Relaxed structures from a DFT study of interstitial Si at the 30° Shockley partial in Si (Fd-3m)

They can include metastable forms and reference structures, such as a clean host or a free molecule. Learned potentials proposed many of the starting structures, and made any amorphous part.

The defect in the perfect supercell (Si577, charge -2), relaxed in r2SCAN:
577
Lattice="20.0042 -18.8602 0 20.0042 18.8602 0 0 0 15.3993" pbc="T T T"
Si 20.005 -16.502 0.002
Si 22.226 -15.719 0.003
Si 15.558 -13.355 0.002
Si 22.225 -13.361 0.003
Si 17.782 -12.57 0.002
Si 24.445 -12.577 0.002
Si 11.112 -10.213 0.001
Si 17.78 -10.214 0.002
Si 24.437 -10.218 0.006
Si 13.335 -9.428 0.001
Si 20.002 -9.429 0.002
Si 26.655 -9.438 0.001
Si 13.337 -7.071 0.001
Si 20.001 -7.073 0.001
Si 26.642 -7.075 0.009
Si 8.891 -6.284 0.001
Si 15.558 -6.286 0.001
Si 22.222 -6.287 0.002
Si 28.85 -6.272 0.025
Si 8.892 -3.927 0.001
Si 15.559 -3.929 0.001
Si 22.224 -3.929 0.001
Si 28.875 -3.916 0.002
Si 4.444 -3.145 0.002
Si 11.114 -3.142 0.001
Si 17.781 -3.144 0.001
Si 24.446 -3.143 0.001
Si 31.085 -3.108 0.027
Si 4.444 -0.789 0.002
Si 11.115 -0.785 0.001
Si 17.782 -0.788 0
Si 24.448 -0.785 0
Si 31.11 -0.758 0.008
Si 37.79 -0.782 0
Si 0.002 0 0.003
Si 6.667 -0.003 0.002
Si 13.337 0.002 0.001
Si 20.004 0 0
Si 26.67 0.004 0
Si 33.342 0.017 -0.001
Si 6.666 2.353 0.002
Si 13.336 2.359 -0.001
Si 20.002 2.358 -0.001
Si 26.669 2.361 0
Si 33.337 2.369 0.005
Si 8.889 3.139 0.003
Si 15.56 3.141 0.001
Si 22.225 3.145 -0.001
Si 28.892 3.15 0
Si 35.564 3.149 0.001
Si 8.888 5.493 0
Si 15.556 5.496 0
Si 22.224 5.503 -0.001
Si 28.892 5.506 0
Si 11.109 6.289 0.002
Si 17.778 6.288 0
Si 24.447 6.29 -0.001
Si 31.116 6.291 0.001
Si 17.779 8.646 0.002
Si 24.448 8.648 0
Si 13.331 9.404 -0.001
Si 20.002 9.432 0.001
Si 26.671 9.434 0
Si 20.007 11.791 0.001
Si 26.674 11.791 0.001
Si 15.586 12.583 0.001
Si 22.23 12.572 0.001
Si 22.225 14.93 0
Si 17.778 15.718 0.003
Si 13.38 11.76 0.052
Si 18.891 -15.718 1.927
Si 18.89 -13.36 1.927
Si 25.561 -13.36 1.926
Si 14.446 -12.569 1.927
Si 21.112 -12.575 1.928
Si 14.446 -10.213 1.927
Si 21.108 -10.218 1.929
Si 27.78 -10.216 1.922
Si 10.001 -9.426 1.925
Si 16.668 -9.428 1.927
Si 23.328 -9.432 1.93
Si 10.004 -7.069 1.925
Si 16.668 -7.071 1.926
Si 23.323 -7.074 1.932
Si 29.996 -7.078 1.917
Si 12.226 -6.285 1.925
Si 18.89 -6.288 1.926
Si 25.541 -6.29 1.932
Si 32.207 -6.271 1.911
Si 5.557 -3.928 1.927
Si 12.225 -3.928 1.926
Si 18.892 -3.932 1.925
Si 25.554 -3.931 1.928
Si 32.23 -3.918 1.919
Si 7.78 -3.143 1.927
Si 14.448 -3.143 1.926
Si 21.114 -3.145 1.926
Si 27.774 -3.137 1.928
Si 34.456 -3.14 1.917
Si 1.114 -0.786 1.927
Si 7.781 -0.786 1.927
Si 14.448 -0.786 1.925
Si 21.115 -0.787 1.924
Si 27.782 -0.779 1.926
Si 34.449 -0.783 1.921
Si 3.335 -0.001 1.928
Si 10.003 -0.001 1.927
Si 16.672 -0.003 1.926
Si 23.337 0 1.924
Si 30.003 0.019 1.931
Si 36.672 0 1.923
Si 3.335 2.357 1.927
Si 10.004 2.355 1.926
Si 16.67 2.353 1.926
Si 23.337 2.358 1.923
Si 30.001 2.373 1.93
Si 36.672 2.357 1.926
Si 5.557 3.143 1.927
Si 12.227 3.143 1.927
Si 18.892 3.143 1.925
Si 25.559 3.147 1.924
Si 32.226 3.154 1.928
Si 12.227 5.498 1.923
Si 18.89 5.5 1.924
Si 25.559 5.504 1.924
Si 32.226 5.509 1.928
Si 7.779 6.287 1.924
Si 14.457 6.265 1.937
Si 21.113 6.289 1.924
Si 27.781 6.292 1.925
Si 14.46 8.612 1.929
Si 21.116 8.647 1.924
Si 27.783 8.649 1.925
Si 10 9.424 1.917
Si 16.673 9.428 1.929
Si 23.338 9.433 1.926
Si 16.709 11.786 1.932
Si 23.342 11.79 1.927
Si 18.918 12.573 1.939
Si 25.563 12.576 1.927
Si 18.897 14.93 1.924
Si 21.116 15.716 1.927
Si 26.67 -9.431 3.849
Si 8.895 -6.284 3.85
Si 28.892 -6.287 3.847
Si 28.892 -3.928 3.848
Si 35.561 -3.932 3.844
Si 17.78 -3.147 3.849
Si 31.116 -3.142 3.848
Si 17.783 -0.793 3.848
Si 24.447 -0.785 3.85
Si 31.114 -0.782 3.85
Si 37.784 -0.789 3.849
Si 20.003 -0.002 3.849
Si 33.339 0.001 3.848
Si 20.004 2.355 3.848
Si 22.225 3.145 3.848
Si 8.893 5.503 3.848
Si 22.225 5.502 3.848
Si 11.117 6.289 3.847
Si 24.447 6.291 3.848
Si 11.116 8.648 3.843
Si 17.782 8.644 3.849
Si 24.451 8.648 3.849
Si 13.343 9.424 3.838
Si 26.673 9.435 3.849
Si 13.339 11.786 3.829
Si 26.68 11.792 3.849
Si 15.568 12.569 3.839
Si 17.781 15.713 3.848
Si 20.003 -16.505 3.851
Si 22.226 -15.718 3.852
Si 15.556 -13.36 3.851
Si 22.226 -13.36 3.851
Si 17.778 -12.574 3.852
Si 24.449 -12.574 3.851
Si 11.111 -10.211 3.851
Si 17.777 -10.217 3.852
Si 24.447 -10.216 3.851
Si 13.334 -9.427 3.851
Si 19.997 -9.431 3.853
Si 13.335 -7.071 3.851
Si 19.996 -7.074 3.853
Si 26.668 -7.072 3.85
Si 15.556 -6.286 3.85
Si 22.215 -6.287 3.854
Si 8.894 -3.927 3.851
Si 15.558 -3.93 3.85
Si 22.222 -3.93 3.852
Si 4.448 -3.143 3.853
Si 11.115 -3.143 3.851
Si 24.443 -3.143 3.851
Si 4.449 -0.785 3.852
Si 11.116 -0.786 3.851
Si -0.001 -0.003 3.851
Si 6.67 0.001 3.852
Si 13.338 -0.001 3.852
Si 26.669 0.005 3.85
Si 6.671 2.359 3.851
Si 13.338 2.354 3.85
Si 26.668 2.363 3.85
Si 33.337 2.359 3.85
Si 8.893 3.145 3.85
Si 15.564 3.131 3.857
Si 35.56 3.143 3.85
Si 28.889 3.155 3.853
Si 15.562 5.484 3.857
Si 28.89 5.51 3.852
Si 17.781 6.285 3.852
Si 31.114 6.294 3.852
Si 20.007 9.431 3.852
Si 20.023 11.79 3.859
Si 22.242 12.574 3.858
Si 22.232 14.931 3.852
Si 18.891 -15.719 5.776
Si 18.891 -13.361 5.776
Si 25.562 -13.358 5.775
Si 14.444 -12.572 5.776
Si 21.114 -12.575 5.776
Si 14.443 -10.215 5.776
Si 21.112 -10.217 5.776
Si 27.785 -10.214 5.774
Si 10 -9.424 5.776
Si 16.665 -9.43 5.776
Si 23.335 -9.431 5.776
Si 10.003 -7.068 5.776
Si 16.663 -7.073 5.776
Si 23.333 -7.073 5.775
Si 30.008 -7.072 5.773
Si 12.226 -6.285 5.776
Si 18.884 -6.289 5.776
Si 25.556 -6.288 5.774
Si 32.237 -6.293 5.773
Si 5.562 -3.927 5.776
Si 12.226 -3.929 5.776
Si 18.889 -3.932 5.776
Si 25.559 -3.929 5.774
Si 32.228 -3.932 5.774
Si 7.783 -3.141 5.776
Si 14.448 -3.145 5.776
Si 21.11 -3.144 5.775
Si 27.782 -3.144 5.774
Si 34.453 -3.147 5.773
Si 1.111 -0.787 5.776
Si 7.783 -0.784 5.776
Si 14.449 -0.79 5.775
Si 21.114 -0.787 5.774
Si 27.781 -0.785 5.773
Si 34.449 -0.788 5.774
Si 3.334 -0.001 5.776
Si 10.005 0.002 5.776
Si 16.675 -0.013 5.775
Si 23.336 0.001 5.774
Si 30.004 0.004 5.774
Si 36.673 -0.003 5.775
Si 16.676 2.339 5.774
Si 3.335 2.357 5.776
Si 10.005 2.359 5.775
Si 23.336 2.359 5.773
Si 30.002 2.362 5.774
Si 36.672 2.356 5.775
Si 5.558 3.144 5.776
Si 12.228 3.144 5.775
Si 18.894 3.139 5.774
Si 25.557 3.149 5.774
Si 32.225 3.147 5.774
Si 12.226 5.502 5.774
Si 18.894 5.496 5.773
Si 25.558 5.506 5.774
Si 32.225 5.504 5.775
Si 7.782 6.288 5.775
Si 14.449 6.287 5.774
Si 21.116 6.287 5.774
Si 27.779 6.297 5.774
Si 14.444 8.648 5.772
Si 21.121 8.646 5.774
Si 27.782 8.652 5.775
Si 10.006 9.429 5.774
Si 16.669 9.431 5.773
Si 23.342 9.433 5.775
Si 16.666 11.79 5.774
Si 23.358 11.791 5.775
Si 18.893 12.572 5.774
Si 25.575 12.576 5.776
Si 18.893 14.931 5.775
Si 21.116 15.715 5.775
Si 20.003 -16.505 7.701
Si 22.226 -15.718 7.701
Si 15.556 -13.359 7.7
Si 22.226 -13.36 7.701
Si 17.778 -12.574 7.7
Si 24.449 -12.574 7.701
Si 11.111 -10.21 7.7
Si 17.777 -10.217 7.7
Si 24.447 -10.216 7.7
Si 13.334 -9.427 7.701
Si 19.997 -9.431 7.699
Si 26.67 -9.431 7.7
Si 13.335 -7.071 7.702
Si 19.996 -7.074 7.698
Si 26.668 -7.072 7.698
Si 8.895 -6.284 7.702
Si 15.556 -6.287 7.702
Si 22.215 -6.287 7.696
Si 28.892 -6.287 7.7
Si 8.893 -3.927 7.702
Si 15.558 -3.93 7.702
Si 22.222 -3.929 7.698
Si 28.892 -3.928 7.7
Si 35.561 -3.932 7.703
Si 4.448 -3.143 7.699
Si 11.115 -3.143 7.701
Si 17.781 -3.148 7.702
Si 24.444 -3.143 7.697
Si 31.116 -3.142 7.7
Si 4.449 -0.785 7.7
Si 11.116 -0.787 7.7
Si 17.783 -0.793 7.701
Si 24.447 -0.785 7.698
Si 31.114 -0.783 7.698
Si 37.784 -0.788 7.701
Si -0.001 -0.003 7.701
Si 6.67 0.001 7.7
Si 13.338 -0.002 7.699
Si 20.004 -0.002 7.7
Si 26.669 0.005 7.697
Si 33.339 0.002 7.699
Si 6.671 2.358 7.701
Si 13.339 2.354 7.699
Si 20.003 2.355 7.699
Si 26.668 2.362 7.697
Si 33.337 2.36 7.699
Si 8.893 3.145 7.701
Si 15.565 3.13 7.692
Si 22.225 3.144 7.699
Si 35.56 3.143 7.7
Si 28.889 3.155 7.695
Si 8.893 5.503 7.701
Si 15.563 5.484 7.69
Si 22.225 5.502 7.699
Si 28.89 5.51 7.697
Si 11.116 6.288 7.701
Si 17.782 6.285 7.696
Si 24.447 6.291 7.7
Si 31.114 6.294 7.698
Si 11.116 8.647 7.703
Si 17.782 8.644 7.697
Si 24.451 8.648 7.7
Si 13.343 9.423 7.707
Si 20.007 9.431 7.695
Si 26.673 9.435 7.701
Si 13.339 11.786 7.717
Si 20.023 11.79 7.69
Si 26.679 11.791 7.703
Si 15.567 12.569 7.708
Si 22.242 12.574 7.692
Si 22.232 14.931 7.699
Si 17.781 15.713 7.701
Si 18.891 -15.717 9.625
Si 18.89 -13.36 9.625
Si 25.561 -13.36 9.625
Si 14.446 -12.569 9.624
Si 21.112 -12.575 9.625
Si 14.446 -10.213 9.625
Si 21.108 -10.218 9.623
Si 27.78 -10.216 9.627
Si 10.001 -9.426 9.626
Si 16.668 -9.429 9.626
Si 23.328 -9.432 9.622
Si 10.004 -7.069 9.627
Si 16.668 -7.072 9.626
Si 23.324 -7.074 9.618
Si 29.996 -7.078 9.629
Si 12.226 -6.285 9.627
Si 18.89 -6.289 9.626
Si 25.542 -6.291 9.617
Si 32.207 -6.272 9.636
Si 5.557 -3.928 9.626
Si 12.225 -3.928 9.627
Si 18.892 -3.932 9.626
Si 25.555 -3.931 9.62
Si 32.23 -3.919 9.63
Si 7.78 -3.143 9.626
Si 14.448 -3.143 9.626
Si 21.114 -3.144 9.624
Si 27.774 -3.137 9.619
Si 34.456 -3.14 9.629
Si 1.114 -0.786 9.625
Si 7.78 -0.786 9.626
Si 14.448 -0.786 9.626
Si 21.115 -0.787 9.624
Si 27.782 -0.779 9.62
Si 34.449 -0.782 9.626
Si 3.335 -0.001 9.625
Si 10.003 -0.001 9.625
Si 16.671 -0.003 9.624
Si 23.337 0 9.623
Si 30.002 0.019 9.616
Si 36.672 0 9.626
Si 3.335 2.357 9.625
Si 10.004 2.355 9.625
Si 16.67 2.353 9.623
Si 23.337 2.358 9.623
Si 30.001 2.372 9.618
Si 36.672 2.358 9.625
Si 5.557 3.143 9.626
Si 12.226 3.143 9.623
Si 18.892 3.143 9.623
Si 25.558 3.146 9.623
Si 32.225 3.155 9.621
Si 12.227 5.498 9.625
Si 18.891 5.5 9.623
Si 25.558 5.504 9.624
Si 32.226 5.509 9.622
Si 7.779 6.287 9.627
Si 14.456 6.265 9.609
Si 21.113 6.289 9.623
Si 27.78 6.292 9.624
Si 14.462 8.611 9.614
Si 21.115 8.647 9.623
Si 27.782 8.649 9.626
Si 10 9.424 9.63
Si 16.673 9.429 9.617
Si 23.337 9.433 9.624
Si 16.707 11.788 9.615
Si 23.341 11.791 9.624
Si 18.917 12.572 9.61
Si 25.562 12.576 9.625
Si 18.897 14.93 9.625
Si 21.116 15.716 9.623
Si 20.005 -16.501 11.55
Si 22.226 -15.718 11.55
Si 15.559 -13.355 11.549
Si 22.225 -13.36 11.549
Si 24.445 -12.577 11.55
Si 24.438 -10.217 11.545
Si 26.655 -9.438 11.549
Si 20.001 -7.073 11.55
Si 26.642 -7.075 11.54
Si 22.222 -6.287 11.549
Si 28.85 -6.27 11.522
Si 22.224 -3.929 11.548
Si 28.876 -3.916 11.546
Si 24.446 -3.143 11.547
Si 31.088 -3.109 11.523
Si 17.782 -0.788 11.549
Si 24.448 -0.785 11.548
Si 31.11 -0.758 11.539
Si 37.79 -0.782 11.549
Si 0.002 0.001 11.549
Si 20.004 0 11.549
Si 26.67 0.004 11.547
Si 33.342 0.018 11.548
Si 20.002 2.358 11.549
Si 26.669 2.361 11.548
Si 33.337 2.37 11.544
Si 8.889 3.138 11.549
Si 15.561 3.141 11.548
Si 22.225 3.145 11.548
Si 28.892 3.15 11.548
Si 35.564 3.15 11.549
Si 15.556 5.497 11.547
Si 22.224 5.503 11.549
Si 28.892 5.506 11.549
Si 11.109 6.288 11.546
Si 17.779 6.287 11.547
Si 24.447 6.29 11.549
Si 31.116 6.291 11.55
Si 17.779 8.646 11.544
Si 24.448 8.648 11.549
Si 13.335 9.402 11.546
Si 20.002 9.432 11.547
Si 26.671 9.434 11.55
Si 13.38 11.755 11.494
Si 20.007 11.79 11.548
Si 15.586 12.586 11.545
Si 22.229 12.573 11.549
Si 17.779 15.719 11.546
Si 17.782 -12.57 11.55
Si 11.112 -10.212 11.551
Si 17.78 -10.214 11.55
Si 13.335 -9.428 11.551
Si 20.002 -9.43 11.55
Si 13.336 -7.071 11.552
Si 8.891 -6.284 11.551
Si 15.558 -6.286 11.552
Si 8.891 -3.927 11.551
Si 15.559 -3.929 11.551
Si 35.554 -3.909 11.563
Si 4.444 -3.145 11.55
Si 11.114 -3.142 11.551
Si 17.781 -3.145 11.55
Si 4.444 -0.789 11.551
Si 11.115 -0.785 11.551
Si 6.667 -0.003 11.55
Si 13.337 0.001 11.55
Si 6.666 2.352 11.551
Si 13.336 2.359 11.55
Si 8.888 5.493 11.55
Si 11.093 8.648 11.565
Si 26.673 11.791 11.55
Si 22.225 14.93 11.551
Si 18.907 -15.696 13.476
Si 25.536 -13.391 13.475
Si 18.901 -13.345 13.476
Si 14.446 -12.571 13.475
Si 21.121 -12.565 13.476
Si 27.714 -10.289 13.475
Si 14.446 -10.214 13.476
Si 21.117 -10.211 13.476
Si 29.906 -9.487 13.473
Si 10 -9.426 13.475
Si 16.669 -9.429 13.476
Si 23.337 -9.428 13.475
Si 10.002 -7.069 13.476
Si 16.669 -7.072 13.476
Si 23.333 -7.071 13.475
Si 29.799 -7.133 13.473
Si 12.225 -6.285 13.476
Si 18.891 -6.287 13.475
Si 25.552 -6.286 13.474
Si 33.426 -5.651 13.474
Si 5.556 -3.928 13.476
Si 12.225 -3.928 13.476
Si 18.892 -3.93 13.475
Si 25.556 -3.929 13.473
Si 32.216 -3.717 13.475
Si 7.779 -3.142 13.476
Si 14.448 -3.142 13.475
Si 21.115 -3.144 13.474
Si 27.773 -3.136 13.473
Si 34.471 -3.033 13.472
Si 1.105 -0.793 13.475
Si 7.78 -0.785 13.476
Si 14.448 -0.785 13.475
Si 21.115 -0.786 13.474
Si 27.782 -0.78 13.473
Si 34.496 -0.699 13.473
Si 3.326 -0.011 13.476
Si 10.003 0.001 13.476
Si 16.671 -0.002 13.475
Si 23.338 0.001 13.473
Si 30.003 0.009 13.473
Si 36.71 0.047 13.474
Si 3.322 2.342 13.476
Si 10.003 2.358 13.475
Si 16.67 2.355 13.474
Si 23.336 2.358 13.473
Si 30.004 2.365 13.474
Si 36.695 2.39 13.475
Si 5.541 3.12 13.476
Si 12.225 3.149 13.475
Si 18.892 3.144 13.474
Si 25.558 3.146 13.473
Si 32.227 3.149 13.474
Si 12.222 5.505 13.474
Si 18.889 5.502 13.473
Si 25.558 5.504 13.474
Si 32.227 5.505 13.475
Si 7.746 6.235 13.475
Si 14.45 6.286 13.473
Si 21.112 6.289 13.473
Si 27.78 6.292 13.474
Si 14.457 8.636 13.473
Si 21.113 8.647 13.473
Si 27.782 8.649 13.475
Si 16.677 9.424 13.473
Si 23.335 9.432 13.474
Si 12.02 11.23 13.47
Si 16.68 11.78 13.472
Si 23.34 11.79 13.475
Si 18.893 12.569 13.474
Si 25.561 12.575 13.475
Si 18.885 14.928 13.474
Si 21.107 15.711 13.475
Si 35.553 -3.912 15.382
Si 11.091 8.647 15.382
